Relaxed surfaces of Ca2Rh3Zn (R-3m)

Miller indices refer to the conventional cell with roughly a = 5.5 Å, c = 12.6 Å. A slab's termination, or an adsorbate's site, needn't be the most stable one. Unless it was free, the lattice is the bulk crystal's, which may come from another functional.

A (0001) slab with N added as an adsorbate (Ca8NRh12Zn4), relaxed in r2SCAN with the first 15 atoms held:
25
Lattice="5.4353 0 0 0 9.4142 0 0 0 23.2879" pbc="T T F"
Zn 0 9.399 6.387
Ca 2.718 1.638 6.751
Ca 0 6.182 6.768
Rh 0 1.666 8.22
Rh 1.397 3.934 8.341
Rh 4.038 3.934 8.341
Rh 2.718 6.251 8.303
Rh 1.394 8.583 8.283
Rh 4.041 8.583 8.283
Ca 2.718 1.573 9.939
Ca 0 6.262 9.881
Zn 0 3.166 10.389
Zn 2.718 7.818 10.399
Ca 0 9.41 10.849
Ca 2.718 4.721 10.906
Rh 1.38 2.414 12.508
Rh 4.055 2.414 12.507
Rh 1.379 7.088 12.545
Rh 4.057 7.088 12.543
Rh 0.002 4.634 12.565
Rh 2.718 9.337 12.56
N 5.435 6.239 13.602
Ca 2.724 4.82 14.084
Ca 0.001 9.409 14.053
Zn 2.719 1.589 14.449

A (0001) slab with N added as an adsorbate (Ca8NRh12Zn4), relaxed in r2SCAN with the first 15 atoms held:
25
Lattice="5.4353 0 0 0 9.4142 0 0 0 23.2879" pbc="T T F"
Zn 0 9.399 6.387
Ca 2.718 1.638 6.751
Ca 0 6.182 6.768
Rh 0 1.666 8.22
Rh 1.397 3.934 8.341
Rh 4.038 3.934 8.341
Rh 2.718 6.251 8.303
Rh 1.394 8.583 8.283
Rh 4.041 8.583 8.283
Ca 2.718 1.573 9.939
Ca 0 6.262 9.881
Zn 0 3.166 10.389
Zn 2.718 7.818 10.399
Ca 0 9.41 10.849
Ca 2.718 4.721 10.906
Rh 1.326 2.423 12.51
Rh 4.11 2.423 12.51
Rh 0 4.775 12.511
Rh 1.315 7.055 12.522
Rh 4.12 7.055 12.522
Rh 2.718 0.071 12.674
N 2.718 7.776 13.595
Ca 0 0.082 14.078
Ca 2.717 4.947 14.073
Zn 2.718 1.84 14.503
